Relaxed point defects in BiTa7O19 (P-6c2)

Each is one defect in a periodic cell, named by the atoms that it adds and removes. Nearby atoms may have rearranged, and its site needn't be the most stable one. Unless it was free, the lattice is the bulk crystal's, which may come from another functional.

Ta in place of one O atom (Bi6O113Ta43, charge +6, atomic moments summing to 0.8 μB), loosely relaxed in r2SCAN:
162
Lattice="9.3392 5.392 0 0 10.784 0 0 0 20.0554" pbc="T T T"
Ta 6.224 3.642 -0.001
Ta 3.093 9.025 0.027
O 1.78 3.564 1.018
O 5.199 4.924 1.138
O 2.539 7.513 1.146
O 5.625 12.889 1.132
O 8.694 7.529 1.155
O 4.67 9.252 1.189
O 2.052 10.283 1.198
O 8.439 10.319 1.163
O 7.87 14.622 1.17
O 2.992 5.488 2.694
O 5.988 10.786 2.698
Ta 2.227 3.698 2.775
O 0.032 10.704 2.776
Ta 8.352 7.062 2.937
Ta 7.96 10.571 2.933
O 0.622 7.987 3.023
O 7.089 8.659 2.98
O 3.597 11.808 2.979
O 4.066 3.374 3.061
Ta 5.07 5.213 3.135
O 6.874 5.961 3.083
O 4.64 7.186 3.097
Ta 2.374 7.336 3.149
Ta 5.116 9.024 3.125
Ta 2.042 10.83 3.139
O 7.656 12.444 3.104
Ta 5.424 12.663 3.124
Ta 8.307 14.395 3.109
O 1.057 2.175 3.317
O 0.586 4.779 3.282
O 6.331 14.408 3.336
O 3.077 9.158 3.365
Ta 0.201 3.488 4.829
O 4.779 5.154 4.998
O 2.373 6.905 4.964
O 5.235 9.393 4.957
O 8.151 10.279 5.021
O 1.712 10.717 4.973
O 5.537 12.344 4.978
O 8.37 14.789 4.952
O 2.082 3.749 5.11
O 8.569 7.206 5.053
O 3.102 8.958 6.485
O 6.252 14.364 6.596
O 0.062 3.537 6.789
Ta 5.033 5.186 6.913
O 0.723 6.004 6.913
Ta 2.295 7.192 6.92
O 4.591 7.155 6.921
O 0.8 8.595 6.945
Ta 5.033 9.167 6.907
Ta 1.997 10.545 6.92
O 3.981 11.131 6.933
Ta 5.481 12.52 6.903
O 7.745 12.606 6.912
Ta 8.226 14.6 6.885
O 6.955 5.762 6.975
O 6.863 8.412 7.005
O 1.816 1.699 7.082
O 4.034 3.134 7.058
Ta 8.227 7.154 7.13
Ta 8.302 10.777 7.07
O 0.002 0.065 7.222
Ta 2.191 3.52 7.169
O 3.057 5.345 7.31
O 6.296 10.729 7.276
O 5.207 4.863 8.882
O 2.526 7.476 8.856
O 8.656 7.476 8.941
O 4.699 9.215 8.85
O 2.095 10.222 8.861
O 8.415 10.305 8.895
O 5.692 12.827 8.873
O 7.865 14.636 8.851
O 1.668 3.739 8.977
Ta 3.121 8.978 10.022
Ta 6.246 14.378 10.012
Ta 0.013 3.598 10.146
Bi 3.188 5.42 10.195
Bi 0.018 10.709 10.185
Bi 6.171 10.828 10.179
O 4.15 10.284 11.141
O 0.604 2.054 11.165
O 4.636 3.877 11.168
O 7.295 4.834 11.164
O 1.035 4.892 11.17
O 3.72 7.453 11.158
O 1.487 9.231 11.159
O 7.718 9.254 11.159
O 6.791 12.841 11.171
O 3.125 5.403 12.662
O 0.014 10.782 12.665
O 6.226 10.789 12.652
O 2.344 3.159 13.112
O 5.473 5.878 13.104
O 1.544 7.181 13.12
O 7.772 7.199 13.091
O 5.461 8.538 13.117
O 8.572 11.24 13.116
O 2.371 11.289 13.106
O 4.665 12.592 13.111
O 8.578 13.899 13.112
Ta 0.898 1.804 13.167
Ta 4.252 3.729 13.172
Ta 1.122 5.244 13.181
Ta 7.343 5.262 13.166
Ta 4.006 7.207 13.171
Ta 1.117 9.093 13.167
Ta 7.354 9.124 13.164
Ta 4.226 10.651 13.161
Ta 7.108 12.589 13.171
O 0.008 3.595 13.375
O 6.241 3.606 13.394
O 3.115 8.998 13.35
O 0.626 1.562 15.035
O 4.139 4.095 15.043
O 7.698 5.186 15.036
O 3.743 6.97 15.042
O 1.039 9.465 15.035
O 7.265 9.476 15.035
O 4.565 10.566 15.034
O 6.845 12.332 15.043
O 1.458 5.174 15.055
O 0.016 3.615 16.738
O 6.221 3.633 16.691
O 3.104 9.003 16.735
Ta 0.871 1.804 16.883
Ta 4.222 3.713 16.897
Ta 1.119 5.273 16.902
Ta 7.337 5.287 16.892
Ta 4.03 7.233 16.891
Ta 1.11 9.117 16.89
Ta 7.365 9.171 16.885
Ta 4.218 10.647 16.887
Ta 7.095 12.621 16.896
O 2.333 3.155 16.987
O 5.5 5.946 16.979
O 1.505 7.2 16.979
O 7.797 7.229 16.967
O 5.456 8.592 16.956
O 8.546 11.228 16.98
O 2.351 11.28 16.955
O 4.653 12.595 16.963
O 8.564 13.915 16.965
O 0.001 0.007 17.414
O 3.128 5.429 17.425
O 6.216 10.814 17.442
O 0.581 2.052 18.92
O 4.634 3.922 18.898
O 7.286 4.86 18.911
O 3.729 7.508 18.915
O 7.705 9.247 18.942
O 1.467 9.256 18.931
O 4.123 10.336 18.944
O 6.758 12.88 18.906
O 1.035 4.91 18.958
Bi 3.22 5.511 19.825
Bi 6.095 10.893 19.849
Ta 9.328 8.983 19.89
Bi 0.009 10.693 19.873

Ta in place of one O atom (Bi6O113Ta43, charge -2, atomic moments summing to 0.7 μB), loosely relaxed in r2SCAN:
162
Lattice="9.3392 5.392 0 0 10.784 0 0 0 20.0554" pbc="T T T"
Ta 6.186 3.629 0.015
Ta 0.033 3.523 0.152
Bi 8.938 5.974 0.17
Ta 6.989 7.917 0.744
O 4.961 9.043 1.052
O 8.383 10.521 1.096
O 5.572 12.824 1.148
O 1.741 3.812 1.178
O 5.154 4.866 1.188
O 2.584 7.456 1.166
O 2.342 10.215 1.2
O 7.705 14.599 1.19
O 0.007 10.782 2.593
O 6.949 8.37 2.747
O 6.307 10.757 2.706
O 3.125 5.344 2.807
Ta 8.616 7.216 2.992
Ta 8.346 10.777 3.045
O 1.526 1.722 3.122
O 3.841 2.912 3.133
Ta 2.092 3.628 3.147
O 7.055 5.761 3.147
O 0.767 6.063 3.08
Ta 2.324 7.194 3.139
O 4.686 7.2 3.103
O 0.837 8.652 3.094
Ta 5.085 9.205 3.124
Ta 1.977 10.538 3.092
O 3.988 11.1 3.101
O 7.749 12.656 3.107
Ta 8.163 14.6 3.125
O 0.037 3.663 3.194
Ta 5.161 5.306 3.172
Ta 5.429 12.534 3.16
O 6.163 3.583 3.396
O 3.156 8.96 3.448
O 2.028 4.021 5.018
O 4.807 5.161 5.05
O 2.489 6.942 5.038
O 8.539 7.106 4.975
O 5.335 9.333 4.997
O 7.986 10.542 4.971
O 1.704 10.557 5.013
O 5.61 12.3 5.042
O 8.297 14.832 5.025
O 0.025 3.602 6.733
O 6.201 3.581 6.695
O 3.141 8.948 6.659
Ta 8.52 7.189 6.832
Ta 8.214 10.623 6.845
O 1.528 1.766 6.921
Ta 2.01 3.713 6.903
Ta 5.149 5.291 6.915
Ta 2.219 7.17 6.901
O 0.786 8.547 6.945
Ta 5.128 9.134 6.91
Ta 1.993 10.587 6.873
O 3.903 11.18 6.934
Ta 5.35 12.569 6.91
O 7.804 12.58 6.934
Ta 8.194 14.523 6.895
O 3.835 3.021 6.958
O 7.03 5.826 6.954
O 0.753 5.874 6.959
O 4.755 7.196 6.995
O 7.03 8.548 6.988
O 3.126 5.373 7.339
O 0.001 10.771 7.345
O 6.239 10.782 7.365
O 1.637 3.833 8.893
O 5.199 4.851 8.888
O 8.749 7.447 8.905
O 2.53 7.453 8.884
O 4.748 9.235 8.899
O 2.092 10.259 8.892
O 8.314 10.273 8.896
O 5.639 12.832 8.895
O 7.84 14.62 8.889
Bi 0.013 0.035 10.026
Ta 3.108 8.986 10.033
Ta 9.324 8.977 10.015
Bi 6.256 10.76 10.018
Ta 6.233 14.372 10.026
Bi 3.089 5.37 10.053
O 0.587 2.051 11.165
O 4.599 3.839 11.154
O 1.034 4.857 11.16
O 7.257 4.867 11.157
O 3.693 7.452 11.165
O 1.506 9.245 11.176
O 7.709 9.227 11.167
O 4.144 10.256 11.168
O 6.821 12.836 11.161
O 3.113 5.384 12.68
O 6.225 10.779 12.7
O 9.336 16.167 12.707
O 2.331 3.139 13.109
O 5.456 5.864 13.091
O 1.548 7.179 13.1
O 7.755 7.191 13.1
O 5.445 8.528 13.109
O 8.566 11.23 13.106
O 2.353 11.256 13.113
O 4.648 12.575 13.099
Ta 7.104 12.575 13.146
O 8.576 13.887 13.1
Ta 0.866 1.787 13.182
Ta 4.233 3.722 13.156
Ta 1.13 5.225 13.185
Ta 7.336 5.253 13.154
Ta 3.972 7.187 13.16
Ta 1.116 9.114 13.181
Ta 7.345 9.13 13.176
Ta 4.23 10.627 13.157
O 3.112 8.986 13.371
O 9.33 8.979 13.351
O 6.23 14.371 13.355
O 0.635 1.596 15.035
O 4.148 4.073 15.01
O 1.401 5.156 15.041
O 7.657 5.155 15.014
O 3.726 6.95 15.023
O 1.043 9.41 15.047
O 4.551 10.558 15.038
O 6.864 12.318 15.024
O 7.249 9.389 15.069
O 6.206 3.594 16.629
O 3.096 8.972 16.682
O 9.323 8.975 16.718
O 2.366 3.145 16.874
Ta 4.226 3.745 16.904
Ta 7.355 5.228 16.911
O 5.451 5.859 16.906
O 1.463 7.164 16.942
Ta 4.001 7.189 16.914
Ta 4.222 10.606 16.919
Ta 7.027 12.58 16.903
Ta 0.897 1.785 16.959
Ta 1.086 5.227 16.974
O 7.743 7.177 17.022
O 5.442 8.544 16.953
Ta 1.083 9.083 16.961
Ta 7.359 9.134 16.964
O 8.493 11.186 17.021
O 2.385 11.279 16.992
O 4.699 12.576 16.959
O 8.524 13.892 16.976
O -0.001 10.77 17.323
O 3.101 5.402 17.36
O 6.205 10.776 17.423
O 0.729 2.249 18.827
O 7.091 4.784 18.817
O 4.517 3.836 18.912
O 1.024 4.943 18.914
O 3.784 7.411 18.89
O 1.599 9.12 18.867
O 4.146 10.284 18.931
O 6.764 12.87 18.907
O 7.492 9.035 19.067
Bi 3.072 5.363 19.992
Ta 3.103 8.974 20.012
Bi 6.193 10.944 20.01

Ta in place of one Bi atom (Bi5O114Ta43, charge +2), loosely relaxed in r2SCAN:
162
Lattice="9.3392 5.392 0 0 10.784 0 0 0 20.0554" pbc="T T T"
Ta 0.001 3.482 0.006
Ta 6.323 3.651 0.002
Bi 3.111 5.387 0.021
Ta 3.012 9.041 0.001
O 1.642 3.74 1.088
O 5.283 4.939 1.089
O 8.851 7.066 1.095
O 2.413 7.498 1.087
O 4.568 9.289 1.118
O 8.347 10.1 1.117
O 1.703 10.377 1.091
O 5.755 12.96 1.114
O 8.132 14.908 1.095
O 3.112 5.396 2.541
O 6.221 10.774 2.556
O 6.968 8.588 3.049
O 0.01 10.777 3.006
O 3.963 11.24 3.041
O 7.731 12.514 3.05
O 1.774 1.853 3.069
O 3.982 3.235 3.059
Ta 1.992 3.79 3.12
Ta 5.071 5.226 3.119
O 0.806 5.711 3.064
O 6.867 5.986 3.07
Ta 2.266 7.169 3.115
O 4.56 7.224 3.06
O 0.684 8.29 3.065
Ta 5.025 9.181 3.118
Ta 8.2 10.54 3.121
Ta 5.452 12.615 3.121
O 0.002 3.481 3.245
Ta 8.356 7.141 3.184
O 3.009 9.038 3.241
Ta 2.024 10.778 3.183
Ta 8.309 14.45 3.182
O 6.316 14.427 3.252
O 2.077 4.039 4.997
O 4.811 5.173 4.997
O 2.454 6.974 4.994
O 8.631 6.987 5.034
O 5.124 9.451 4.983
O 7.925 10.497 4.986
O 1.754 10.609 5.034
O 5.612 12.392 4.985
O 8.314 14.762 5.033
O 0.002 3.566 6.684
O 6.249 3.607 6.681
O 3.085 8.999 6.691
O 3.905 3.155 6.929
Ta 1.99 3.757 6.897
Ta 5.103 5.243 6.897
O 0.782 5.817 6.923
Ta 2.25 7.19 6.894
O 4.655 7.197 6.923
Ta 8.42 7.19 6.932
O 6.974 8.534 6.948
Ta 5.073 9.143 6.891
Ta 8.225 10.611 6.893
Ta 2.026 10.699 6.932
Ta 5.387 12.604 6.893
O 7.779 12.553 6.944
Ta 8.244 14.485 6.931
O 1.629 1.819 6.986
O 6.963 5.885 6.983
O 0.741 8.446 6.987
O 3.915 11.254 6.951
O 0.005 10.782 7.334
O 6.224 10.779 7.324
O 3.113 5.395 7.36
O 1.618 3.868 8.89
O 5.184 4.863 8.891
O 2.537 7.45 8.891
O 8.745 7.454 8.897
O 4.724 9.243 8.875
O 2.084 10.274 8.899
O 8.309 10.254 8.875
O 5.642 12.853 8.877
O 7.851 14.627 8.897
Ta -0.001 3.603 10.03
Bi 3.114 5.395 10.024
Ta 3.122 8.984 10.029
Bi 0.006 10.782 10.031
Bi 6.226 10.781 10.027
Ta 6.22 14.372 10.029
O 0.6 2.06 11.16
O 4.615 3.855 11.178
O 1.029 4.862 11.177
O 7.258 4.878 11.161
O 3.693 7.464 11.18
O 1.48 9.233 11.158
O 7.717 9.252 11.16
O 4.155 10.256 11.16
O 6.8 12.84 11.161
O 3.114 5.399 12.731
O 0.007 10.782 12.73
O 6.222 10.781 12.687
Ta 0.944 1.79 13.123
O 2.36 3.182 13.115
Ta 7.319 5.307 13.122
O 5.42 5.862 13.114
O 1.551 7.147 13.107
O 7.688 7.209 13.066
O 5.421 8.559 13.136
Ta 1.07 9.05 13.12
O 8.551 11.197 13.13
O 2.424 11.343 13.059
O 4.713 12.596 13.135
O 8.58 13.831 13.064
Ta 4.275 3.761 13.164
Ta 1.12 5.192 13.165
Ta 3.947 7.218 13.167
Ta 7.352 9.143 13.162
Ta 4.246 10.628 13.162
Ta 7.07 12.569 13.16
O -0.001 3.555 13.367
O 3.076 9.014 13.355
O 6.261 14.398 13.367
O 0.714 1.598 15.018
O 7.609 5.203 15.016
O 1.031 9.352 15.016
O 4.21 4.066 15.071
O 1.411 5.116 15.073
O 3.709 7.018 15.074
O 7.265 9.422 15.061
O 4.528 10.561 15.061
O 6.877 12.357 15.059
O 0.003 3.498 16.802
O 6.313 3.649 16.806
O 3.02 9.049 16.816
Ta 0.974 1.758 16.869
Ta 4.302 3.799 16.935
Ta 1.133 5.157 16.937
Ta 7.342 5.352 16.865
Ta 3.914 7.232 16.937
Ta 1.023 9.039 16.867
Ta 7.349 9.16 16.939
Ta 4.26 10.631 16.939
Ta 7.055 12.558 16.936
O 2.369 3.215 17.011
O 5.393 5.851 17.007
O 1.567 7.128 17.019
O 7.598 7.226 16.98
O 5.37 8.607 16.996
O 0.015 10.781 17.045
O 8.531 11.122 17
O 2.495 11.431 16.985
O 4.79 12.62 16.995
O 8.606 13.744 16.978
O 3.116 5.404 17.496
O 6.221 10.781 17.51
O 4.76 3.903 18.938
O 0.995 4.709 18.939
O 3.578 7.571 18.933
O 0.495 1.672 18.962
O 7.648 4.976 18.958
O 7.704 9.132 18.963
O 1.201 9.515 18.962
O 4.058 10.338 18.966
O 6.914 12.884 18.963
Bi 6.224 10.787 20.018
Ta 0.001 10.782 20.052

Ta in place of one Bi atom (Bi5O114Ta43, charge +1, atomic moments summing to 0.8 μB), loosely relaxed in r2SCAN:
162
Lattice="9.3392 5.392 0 0 10.784 0 0 0 20.0554" pbc="T T T"
Ta 0.002 3.48 0.003
Ta 6.325 3.652 0.001
Bi 3.112 5.39 0.017
Ta 3.01 9.043 0.001
O 1.642 3.764 1.094
O 5.261 4.927 1.094
O 8.838 7.138 1.1
O 2.431 7.487 1.094
O 4.585 9.284 1.124
O 8.342 10.115 1.124
O 1.77 10.351 1.103
O 5.745 12.947 1.122
O 8.078 14.855 1.1
O 3.112 5.395 2.552
O 6.221 10.774 2.57
O 6.966 8.588 3.05
O 0.008 10.777 2.985
O 3.965 11.24 3.046
O 1.771 1.852 3.063
O 3.978 3.231 3.065
Ta 1.989 3.788 3.117
Ta 5.073 5.224 3.118
O 0.806 5.717 3.07
O 6.866 5.985 3.065
Ta 2.27 7.172 3.115
O 4.564 7.22 3.066
O 0.689 8.293 3.063
Ta 5.027 9.179 3.117
Ta 8.203 10.542 3.119
Ta 2.022 10.771 3.15
O 7.734 12.512 3.053
Ta 5.447 12.613 3.119
Ta 8.308 14.45 3.148
Ta 8.361 7.142 3.152
O 0.002 3.488 3.261
O 3.016 9.033 3.258
O 6.311 14.424 3.266
O 2.078 4.04 4.999
O 4.808 5.173 5
O 2.456 6.971 4.998
O 8.631 6.989 5.022
O 5.13 9.449 4.988
O 7.924 10.498 4.991
O 1.753 10.606 5.023
O 5.613 12.391 4.991
O 8.31 14.761 5.021
O 0.002 3.566 6.687
O 6.248 3.607 6.685
O 3.086 8.999 6.692
O 3.907 3.159 6.93
Ta 1.988 3.759 6.895
Ta 5.101 5.241 6.897
O 0.784 5.814 6.925
Ta 2.251 7.191 6.894
O 4.652 7.196 6.926
Ta 8.423 7.188 6.911
O 6.974 8.533 6.945
Ta 5.075 9.142 6.892
Ta 8.224 10.612 6.893
Ta 2.023 10.698 6.912
O 3.915 11.255 6.946
Ta 5.387 12.601 6.892
O 7.778 12.553 6.94
Ta 8.244 14.489 6.909
O 1.629 1.819 6.975
O 6.962 5.885 6.97
O 0.741 8.445 6.977
O 0.004 10.782 7.325
O 6.224 10.779 7.329
O 3.112 5.395 7.365
O 1.62 3.861 8.892
O 5.189 4.868 8.893
O 8.747 7.449 8.89
O 2.531 7.452 8.892
O 4.721 9.244 8.876
O 2.08 10.273 8.892
O 8.31 10.251 8.877
O 5.645 12.855 8.879
O 7.853 14.632 8.89
Ta 0 3.593 10.028
Bi 3.114 5.393 10.026
Ta 3.112 8.989 10.028
Bi 0.004 10.782 10.027
Bi 6.226 10.783 10.028
Ta 6.229 14.376 10.028
O 0.596 2.058 11.167
O 4.617 3.856 11.175
O 1.028 4.859 11.174
O 7.263 4.877 11.169
O 3.691 7.466 11.178
O 1.479 9.237 11.165
O 7.716 9.246 11.159
O 4.15 10.26 11.159
O 6.807 12.841 11.16
O 3.115 5.399 12.722
O 0.007 10.782 12.743
O 6.222 10.781 12.68
Ta 0.941 1.788 13.142
O 2.36 3.184 13.117
Ta 7.322 5.305 13.142
O 5.419 5.861 13.115
O 1.552 7.147 13.11
O 7.686 7.21 13.075
O 5.419 8.563 13.134
Ta 1.069 9.052 13.139
O 8.549 11.192 13.129
O 2.426 11.346 13.066
O 4.719 12.596 13.134
O 8.58 13.829 13.073
Ta 4.274 3.763 13.165
Ta 1.122 5.192 13.165
Ta 3.947 7.218 13.165
Ta 7.352 9.145 13.161
Ta 4.246 10.627 13.163
Ta 7.067 12.569 13.161
O -0.001 3.556 13.367
O 3.076 9.014 13.357
O 6.262 14.398 13.367
O 0.717 1.599 15.029
O 7.604 5.206 15.03
O 1.029 9.351 15.027
O 4.208 4.067 15.065
O 1.413 5.118 15.067
O 3.712 7.014 15.068
O 7.262 9.423 15.057
O 4.53 10.564 15.058
O 6.88 12.354 15.057
O 0.001 3.503 16.787
O 6.31 3.645 16.789
O 3.025 9.046 16.798
Ta 0.976 1.76 16.903
Ta 4.304 3.799 16.937
Ta 1.132 5.159 16.938
Ta 7.339 5.353 16.901
Ta 3.911 7.232 16.939
Ta 1.024 9.043 16.9
Ta 7.35 9.161 16.94
Ta 4.26 10.627 16.942
Ta 7.054 12.562 16.94
O 2.371 3.218 17.003
O 5.388 5.851 17.004
O 1.572 7.127 17.013
O 7.59 7.231 16.988
O 5.371 8.608 16.99
O 8.531 11.125 16.993
O 2.498 11.428 16.992
O 4.788 12.618 16.987
O 8.608 13.74 16.989
O 0.012 10.783 17.066
O 3.115 5.404 17.483
O 6.222 10.782 17.501
O 4.746 3.899 18.93
O 1 4.723 18.932
O 3.59 7.561 18.929
O 0.512 1.751 18.952
O 7.575 4.951 18.954
O 7.704 9.154 18.959
O 1.259 9.471 18.952
O 4.074 10.327 18.96
O 6.894 12.872 18.959
Bi 6.223 10.784 20.032
Ta 0.002 10.783 20.053

Bi in place of one O atom (Bi7O113Ta42, charge +1), loosely relaxed in r2SCAN:
162
Lattice="9.3392 5.392 0 0 10.784 0 0 0 20.0554" pbc="T T T"
Bi 9.141 5.331 0.035
Ta 3.094 9.021 0.009
Ta 6.202 14.281 0.001
Bi 7.072 7.499 0.516
O 1.581 3.785 1.136
O 8.404 10.494 1.122
O 7.827 14.579 1.145
O 5.225 4.825 1.156
O 2.575 7.46 1.154
O 4.698 9.292 1.225
O 2.128 10.242 1.166
O 5.634 12.776 1.173
O 9.329 5.401 2.597
O 3.118 5.345 2.657
O 6.916 8.182 2.771
O 6.271 10.72 2.784
O 1.425 1.787 3.107
O 3.848 3.143 3.11
O 0.877 5.797 3.132
O 4.617 7.099 3.114
O 0.851 8.605 3.097
Ta 5.141 9.023 3.146
Ta 1.961 10.562 3.141
Ta 8.293 10.787 3.128
O 3.787 11.296 3.099
Ta 5.248 12.51 3.145
O 7.978 12.633 3.107
Ta 1.919 3.765 3.15
Ta 5.089 5.105 3.171
O 7.043 5.692 3.184
Ta 2.345 7.187 3.154
O 9.222 8.972 3.219
Ta 8.204 14.574 3.167
Ta 8.556 7.117 3.292
O 6.222 14.265 3.346
O 3.176 8.985 3.418
O 2.003 3.994 5.019
O 4.777 5.106 5.037
O 2.485 6.927 5.028
O 5.307 9.355 5.003
O 7.981 10.524 5.002
O 1.655 10.572 5.024
O 5.591 12.322 5.007
O 8.328 14.826 5.04
O 8.634 6.964 5.089
O 3.112 8.982 6.632
O 9.336 8.937 6.72
O 6.249 14.369 6.686
O 3.901 3.116 6.943
Ta 1.996 3.71 6.932
Ta 5.101 5.229 6.921
Ta 2.269 7.178 6.913
Ta 5.079 9.144 6.907
Ta 2.001 10.644 6.911
Ta 8.252 10.629 6.898
O 3.924 11.199 6.931
Ta 5.385 12.575 6.892
O 7.814 12.563 6.945
Ta 8.245 14.499 6.929
O 1.642 1.781 6.999
O 0.789 5.829 6.955
O 6.967 5.861 6.992
O 4.643 7.177 6.952
Ta 8.405 7.194 7.042
O 0.779 8.49 6.976
O 6.96 8.49 7.014
O 9.337 5.39 7.35
O 6.248 10.773 7.335
O 3.112 5.364 7.377
O 1.622 3.822 8.9
O 5.201 4.86 8.9
O 8.723 7.442 8.947
O 2.548 7.456 8.891
O 4.745 9.238 8.889
O 2.103 10.245 8.881
O 8.323 10.247 8.889
O 5.654 12.84 8.884
O 7.863 14.62 8.901
Bi 3.156 5.409 10.046
Ta 3.128 8.992 10.035
Bi 6.238 10.783 10.038
Ta 6.242 14.363 10.032
Ta 0.023 3.609 10.057
Bi 0.023 10.761 10.117
O 0.593 2.077 11.184
O 4.626 3.853 11.167
O 1.044 4.898 11.152
O 7.282 4.866 11.162
O 3.724 7.449 11.153
O 1.506 9.25 11.167
O 7.727 9.261 11.167
O 4.16 10.267 11.163
O 6.826 12.846 11.166
O 0.011 0.016 12.682
O 3.129 5.395 12.672
O 6.241 10.797 12.704
O 2.348 3.118 13.099
Ta 4.225 3.715 13.15
Ta 1.123 5.282 13.128
O 5.494 5.884 13.086
O 1.563 7.214 13.107
O 7.805 7.191 13.126
O 5.473 8.525 13.095
Ta 7.352 9.115 13.146
O 2.337 11.238 13.12
O 8.607 11.311 13.089
O 4.644 12.582 13.088
O 8.573 13.959 13.119
Ta 0.864 1.812 13.2
Ta 7.355 5.233 13.161
Ta 4.008 7.187 13.153
Ta 1.15 9.154 13.182
Ta 4.243 10.642 13.166
Ta 7.116 12.598 13.165
O 0.012 3.628 13.368
O 6.224 3.601 13.373
O 3.141 8.988 13.366
O 4.15 4.045 15.033
O 1.516 5.177 14.992
O 7.679 5.175 15.042
O 3.809 6.956 15.029
O 1.065 9.486 15.042
O 7.271 9.489 15.004
O 4.533 10.593 15.044
O 6.879 12.375 15.035
O 0.654 1.608 15.086
O 3.174 9.031 16.691
O 9.324 9.058 16.669
O 6.234 14.338 16.702
Ta 1.191 5.265 16.844
Ta 4.247 3.76 16.911
Ta 7.353 5.208 16.912
O 1.67 7.231 16.904
Ta 3.971 7.211 16.912
Ta 7.313 9.121 16.869
Ta 1.187 9.209 16.94
Ta 4.214 10.72 16.926
O 8.709 11.405 16.884
Ta 7.222 12.592 16.902
Ta 0.801 1.86 16.985
O 2.283 3.22 17.02
O 5.475 5.828 16.973
O 7.817 7.194 17.017
O 5.498 8.461 16.99
O 2.272 11.232 17.019
O 4.481 12.622 17
O 8.609 14.009 16.962
O 6.225 10.836 17.256
O 3.151 5.41 17.397
O 9.33 5.431 17.468
O 7.803 9.513 18.738
O 4.627 3.843 18.925
O 7.239 4.772 18.904
O 1.064 5.107 18.898
O 3.786 7.432 18.948
O 1.564 9.154 18.892
O 4.189 10.242 18.908
O 6.821 12.795 18.894
O 0.493 2.225 18.986
Ta 0.099 3.883 19.987
Bi 3.251 5.491 20.03
Bi 6.245 10.739 20.043

Bi in place of one O atom (Bi7O113Ta42, charge +3), loosely relaxed in r2SCAN:
162
Lattice="9.3392 5.392 0 0 10.784 0 0 0 20.0554" pbc="T T T"
Bi 0.007 10.735 0.011
Bi 6.172 10.748 0.002
Ta 6.227 14.287 0.017
Bi 6.702 7.003 0.28
O 1.471 3.737 1.093
O 5.336 5.041 1.113
O 2.586 7.465 1.129
O 4.816 9.213 1.117
O 2.132 10.255 1.133
O 8.334 10.261 1.079
O 5.56 12.863 1.15
O 7.845 14.59 1.107
O 3.091 5.345 2.589
O 9.334 16.161 2.594
O 6.928 8.184 2.71
O 6.225 10.739 2.719
O 7.967 12.608 2.995
O 1.397 1.788 3.07
O 3.864 3.211 3.067
Ta 1.876 3.769 3.117
O 7.037 5.683 3.14
O 0.853 5.779 3.068
O 4.613 7.072 3.1
Ta 2.326 7.198 3.147
O 0.854 8.58 3.082
Ta 5.196 8.963 3.118
Ta 8.269 10.753 3.07
O 3.73 11.384 3.078
Ta 5.231 12.517 3.147
Ta 8.2 14.552 3.142
Ta 5.043 5.075 3.197
O 9.2 8.953 3.235
Ta 1.959 10.573 3.152
Ta 8.525 7.091 3.27
O 3.206 9.002 3.306
O 6.219 14.264 3.323
O 7.957 10.548 4.948
O 2.011 3.984 4.979
O 4.786 5.13 5.044
O 2.48 6.943 5.003
O 5.305 9.331 4.962
O 1.656 10.549 5.012
O 5.566 12.332 4.996
O 8.314 14.784 5.017
O 8.616 6.934 5.062
O 3.103 8.973 6.622
O 6.23 3.597 6.687
O 9.336 8.943 6.666
O 3.856 3.075 6.932
Ta 1.987 3.725 6.905
Ta 5.127 5.272 6.943
O 0.781 5.806 6.92
Ta 2.246 7.168 6.91
Ta 5.074 9.151 6.883
Ta 1.994 10.639 6.913
Ta 8.217 10.601 6.854
O 3.905 11.193 6.917
O 7.8 12.549 6.93
Ta 5.356 12.59 6.89
Ta 8.232 14.468 6.917
O 1.575 1.776 6.975
O 6.969 5.898 6.995
O 4.667 7.196 6.952
Ta 8.443 7.196 7.02
O 0.765 8.468 6.976
O 6.993 8.541 6.971
O 6.225 10.782 7.32
O 9.325 16.152 7.345
O 3.116 5.367 7.35
O 1.607 3.831 8.881
O 5.184 4.86 8.9
O 8.724 7.443 8.935
O 2.556 7.451 8.88
O 4.74 9.245 8.876
O 2.093 10.238 8.878
O 8.309 10.24 8.869
O 5.639 12.839 8.881
O 7.846 14.618 8.894
Ta 0.014 3.617 10.035
Bi 3.147 5.399 10.046
Ta 3.131 8.986 10.028
Bi 6.233 10.775 9.994
Ta 6.228 14.355 10.033
Bi 0.011 10.752 10.075
O 0.596 2.083 11.181
O 4.623 3.865 11.181
O 1.026 4.901 11.158
O 7.273 4.864 11.161
O 3.707 7.447 11.165
O 1.504 9.251 11.17
O 7.712 9.257 11.169
O 4.162 10.25 11.176
O 6.809 12.846 11.174
O 0.009 0.019 12.697
O 3.114 5.4 12.708
O 6.232 10.792 12.738
O 2.342 3.141 13.104
Ta 7.341 5.25 13.132
Ta 1.112 5.264 13.126
O 5.472 5.877 13.097
O 1.543 7.199 13.137
O 7.781 7.197 13.108
O 5.472 8.526 13.141
Ta 7.351 9.123 13.127
O 2.345 11.274 13.14
O 8.584 11.29 13.107
O 4.653 12.592 13.104
O 8.568 13.942 13.112
Ta 0.871 1.82 13.161
Ta 4.232 3.733 13.17
Ta 3.994 7.2 13.155
Ta 1.128 9.135 13.159
Ta 4.233 10.652 13.163
Ta 7.1 12.598 13.156
O 0 3.617 13.335
O 6.23 3.61 13.396
O 3.124 8.998 13.379
O 1.38 5.099 15.045
O 7.682 5.206 15.036
O 3.748 6.942 15.03
O 1.043 9.507 15.033
O 0.65 1.722 15.108
O 4.151 4.034 15.068
O 7.37 9.42 15.07
O 4.574 10.574 15.053
O 6.856 12.38 15.051
O 3.151 8.998 16.697
O 6.216 3.633 16.753
Ta 4.21 3.709 16.939
Ta 7.377 5.237 16.877
Ta 1.141 5.365 16.864
Ta 4.015 7.191 16.887
O 1.553 7.254 16.904
Ta 7.336 9.129 16.895
Ta 1.166 9.215 16.9
Ta 4.258 10.644 16.919
O 8.61 11.361 16.94
Ta 7.121 12.627 16.902
Ta 0.844 1.828 16.969
O 2.343 3.103 17.044
O 5.523 5.947 16.958
O 7.846 7.219 16.96
O 5.472 8.56 16.969
O 2.318 11.215 17.012
O 4.658 12.576 17.003
O 8.553 14.032 16.976
O 0.004 3.694 17.163
O 3.123 5.406 17.368
O 6.278 10.805 17.438
O 0.005 0.037 17.462
O 4.642 3.881 18.931
O 3.742 7.427 18.907
O 1.546 9.179 18.89
O 4.174 10.249 18.924
O 6.882 12.917 18.912
O 7.183 5.098 19.004
O 1.056 5.22 18.977
O 0.58 2.086 19.08
O 7.509 9.001 19.098
Ta 0.124 3.84 19.825
Bi 3.219 5.519 20.049
Ta 3.091 9.013 20.044
